Relaxed surfaces of VWNi6 (P4/mmm)

Miller indices refer to the conventional cell with roughly a = 3.5 Å, c = 7.2 Å. A slab's termination, or an adsorbate's site, needn't be the most stable one. Unless it was free, the lattice is the bulk crystal's, which may come from another functional.

A (112) slab (36 Ni, 6 V and 6 W atoms), relaxed in r2SCAN:
48
Lattice="4.9791 0 0 0 8.8012 0 0 0 25.0308" pbc="T T F"
Ni 0 3.032 7.328
Ni 1.22 0.828 7.391
Ni 3.759 0.828 7.391
Ni 1.21 5.209 7.438
Ni 3.769 5.209 7.438
Ni 0 7.376 7.404
W 2.49 3.023 7.485
V 2.49 7.363 7.46
W 0 1.618 9.345
Ni 2.49 1.588 9.436
V 0 6.018 9.377
Ni 1.245 8.181 9.444
Ni 3.734 8.181 9.444
Ni 1.246 3.8 9.472
Ni 3.733 3.8 9.472
Ni 2.49 5.973 9.452
Ni 0 0.187 11.485
W 2.49 0.17 11.508
Ni 1.241 2.391 11.498
Ni 3.739 2.391 11.498
Ni 0 4.582 11.502
V 2.49 4.575 11.512
Ni 1.243 6.758 11.477
Ni 3.736 6.758 11.477
V 0 3.168 13.518
Ni 2.49 3.161 13.529
Ni 1.249 5.352 13.533
Ni 3.73 5.352 13.533
W 0 7.573 13.523
Ni 2.49 7.556 13.546
Ni 1.247 0.986 13.554
Ni 3.732 0.986 13.554
Ni 0 1.771 15.579
Ni 1.243 3.943 15.559
Ni 3.736 3.943 15.559
Ni 0 6.156 15.595
Ni 1.244 8.364 15.587
Ni 3.735 8.364 15.587
V 2.49 1.726 15.653
W 2.49 6.125 15.686
W 0 4.721 17.546
V 0 0.381 17.57
Ni 2.49 0.368 17.626
Ni 1.28 2.534 17.593
Ni 3.699 2.534 17.593
Ni 1.27 6.915 17.64
Ni 3.709 6.915 17.64
Ni 2.49 4.711 17.703

A (001) slab (24 Ni, 4 V and 4 W atoms), relaxed in r2SCAN with the first 16 atoms held:
32
Lattice="4.9791 0 0 0 4.9791 0 0 0 27.4638" pbc="T T F"
Ni 0 0 10.999
W 2.49 0 10.999
W 0 2.49 10.999
Ni 2.49 2.49 10.999
Ni 1.245 1.245 12.836
Ni 3.734 1.245 12.836
Ni 1.245 3.734 12.836
Ni 3.734 3.734 12.836
V 0 0 14.627
Ni 2.49 0 14.627
Ni 0 2.49 14.627
V 2.49 2.49 14.627
Ni 1.245 1.245 16.418
Ni 3.734 1.245 16.418
Ni 1.245 3.734 16.418
Ni 3.734 3.734 16.418
V 0 0 7.332
V 2.49 2.49 7.332
Ni 2.49 0 7.428
Ni 0 2.49 7.428
Ni 1.245 1.245 9.172
Ni 3.734 1.245 9.172
Ni 1.245 3.734 9.172
Ni 3.734 3.734 9.172
Ni 0 0 18.283
W 2.49 0 18.257
W 0 2.49 18.257
Ni 2.49 2.49 18.283
Ni 1.245 1.245 19.982
Ni 3.734 1.245 19.982
Ni 1.245 3.734 19.982
Ni 3.734 3.734 19.982

A (113) slab (72 Ni, 12 V and 12 W atoms), relaxed in r2SCAN:
96
Lattice="4.9791 0 0 0 20.8279 0 0 0 25.1497" pbc="T T F"
V 0 0.005 7.502
Ni 2.49 0.148 7.5
Ni 1.259 2.243 7.843
Ni 3.72 2.243 7.843
Ni 1.238 12.725 7.836
Ni 3.741 12.725 7.836
Ni 2.49 4.389 8.22
Ni 0 14.814 8.169
W 0 4.366 8.363
W 2.49 14.794 8.367
Ni 1.279 6.498 8.748
Ni 3.7 6.498 8.748
Ni 1.213 16.93 8.717
Ni 3.766 16.93 8.717
V 2.49 19.058 8.979
Ni 2.49 8.604 9.133
Ni 0 19.034 9.069
V 0 8.595 9.183
Ni 1.255 10.79 9.529
Ni 3.725 10.79 9.529
Ni 1.244 0.388 9.592
Ni 3.735 0.388 9.592
W 2.49 2.599 9.919
W 0 12.964 9.866
Ni 0 2.548 9.991
Ni 2.49 12.933 9.954
Ni 1.241 15.116 10.434
Ni 3.738 15.116 10.434
Ni 1.243 4.707 10.464
Ni 3.737 4.707 10.464
V 2.49 6.894 10.82
V 0 17.275 10.82
Ni 2.49 17.268 10.823
Ni 0 6.843 10.868
Ni 1.249 19.406 11.238
Ni 3.73 19.406 11.238
Ni 1.24 8.993 11.281
Ni 3.739 8.993 11.281
Ni 2.49 0.776 11.725
Ni 0 11.163 11.692
W 2.49 11.153 11.684
W 0 0.744 11.756
Ni 1.238 13.33 12.138
Ni 3.741 13.33 12.138
Ni 1.249 2.922 12.173
Ni 3.73 2.922 12.173
V 2.49 15.479 12.543
V 0 5.05 12.607
Ni 2.49 5.062 12.587
Ni 0 15.467 12.563
Ni 1.251 7.199 13.012
Ni 3.728 7.199 13.012
Ni 1.241 17.607 12.977
Ni 3.739 17.607 12.977
Ni 0 19.753 13.425
W 2.49 19.785 13.394
W 0 9.376 13.466
Ni 2.49 9.366 13.458
Ni 1.24 1.124 13.913
Ni 3.739 1.124 13.913
Ni 1.249 11.536 13.869
Ni 3.73 11.536 13.869
Ni 0 3.262 14.327
V 2.49 3.254 14.33
V 0 13.635 14.33
Ni 2.49 13.686 14.282
Ni 1.248 5.413 14.716
Ni 3.731 5.413 14.716
Ni 1.247 15.822 14.686
Ni 3.732 15.822 14.686
Ni 0 7.596 15.196
W 0 17.93 15.231
Ni 2.49 17.981 15.16
W 2.49 7.566 15.284
Ni 1.235 9.739 15.621
Ni 3.744 9.739 15.621
Ni 1.245 20.141 15.558
Ni 3.734 20.141 15.558
Ni 0 11.925 16.017
V 2.49 11.934 15.967
Ni 2.49 1.495 16.081
V 0 1.471 16.172
Ni 1.277 3.599 16.433
Ni 3.702 3.599 16.433
Ni 1.21 14.031 16.402
Ni 3.769 14.031 16.402
W 0 5.735 16.783
W 2.49 16.164 16.787
Ni 0 16.14 16.93
Ni 2.49 5.716 16.981
Ni 1.252 7.804 17.314
Ni 3.727 7.804 17.314
Ni 1.23 18.286 17.307
Ni 3.749 18.286 17.307
V 2.49 20.524 17.648
Ni 0 20.381 17.651

A (111) slab (60 Ni, 10 V and 10 W atoms), relaxed in r2SCAN:
80
Lattice="4.9791 0 0 0 15.345 0 0 0 26.5143" pbc="T T F"
Ni 2.49 15.229 7.49
V 0 15.26 7.516
Ni 1.273 13.209 8.045
Ni 3.706 13.209 8.045
Ni 1.239 5.54 8.123
Ni 3.741 5.54 8.123
Ni 0 3.469 8.476
Ni 2.49 11.102 8.5
W 2.49 3.463 8.642
W 0 11.129 8.644
Ni 1.249 1.329 9.077
Ni 3.73 1.329 9.077
Ni 1.26 8.99 9.105
Ni 3.719 8.99 9.105
Ni 2.49 6.924 9.657
V 2.49 14.55 9.695
V 0 6.887 9.798
Ni 0 14.515 9.782
Ni 1.25 4.767 10.368
Ni 3.729 4.767 10.368
Ni 1.245 12.413 10.365
Ni 3.734 12.413 10.365
W 0 2.629 10.82
W 2.49 10.279 10.811
Ni 2.49 2.619 10.91
Ni 0 10.27 10.9
Ni 1.243 0.494 11.484
Ni 3.736 0.494 11.484
Ni 1.251 8.154 11.499
Ni 3.728 8.154 11.499
V 2.49 6.087 12.032
Ni 0 6.071 12.099
V 0 13.732 12.098
Ni 2.49 13.74 12.094
Ni 1.237 3.962 12.676
Ni 3.743 3.962 12.676
Ni 1.252 11.615 12.68
Ni 3.727 11.615 12.68
Ni 0 1.821 13.249
W 2.49 1.82 13.244
W 0 9.486 13.27
Ni 2.49 9.485 13.265
Ni 1.253 7.344 13.839
Ni 3.726 7.344 13.839
Ni 1.238 15.036 13.834
Ni 3.741 15.036 13.834
Ni 2.49 5.235 14.415
Ni 0 12.911 14.42
V 2.49 12.918 14.416
V 0 5.219 14.482
Ni 1.238 3.152 15.016
Ni 3.741 3.152 15.016
Ni 1.246 10.812 15.031
Ni 3.733 10.812 15.031
Ni 2.49 1.036 15.614
Ni 0 8.687 15.604
W 0 1.027 15.704
W 2.49 8.677 15.694
Ni 1.239 6.539 16.147
Ni 3.74 6.539 16.147
Ni 1.245 14.238 16.149
Ni 3.734 14.238 16.149
V 2.49 4.419 16.716
Ni 2.49 12.136 16.732
V 0 12.101 16.819
Ni 0 4.382 16.857
Ni 1.23 2.316 17.409
Ni 3.75 2.316 17.409
Ni 1.241 9.977 17.437
Ni 3.738 9.977 17.437
W 2.49 0.176 17.871
W 0 7.843 17.873
Ni 0 0.204 18.015
Ni 2.49 7.838 18.038
Ni 1.251 5.766 18.392
Ni 3.728 5.766 18.392
Ni 1.217 13.441 18.47
Ni 3.762 13.441 18.47
Ni 0 11.421 19.025
V 2.49 11.391 18.998
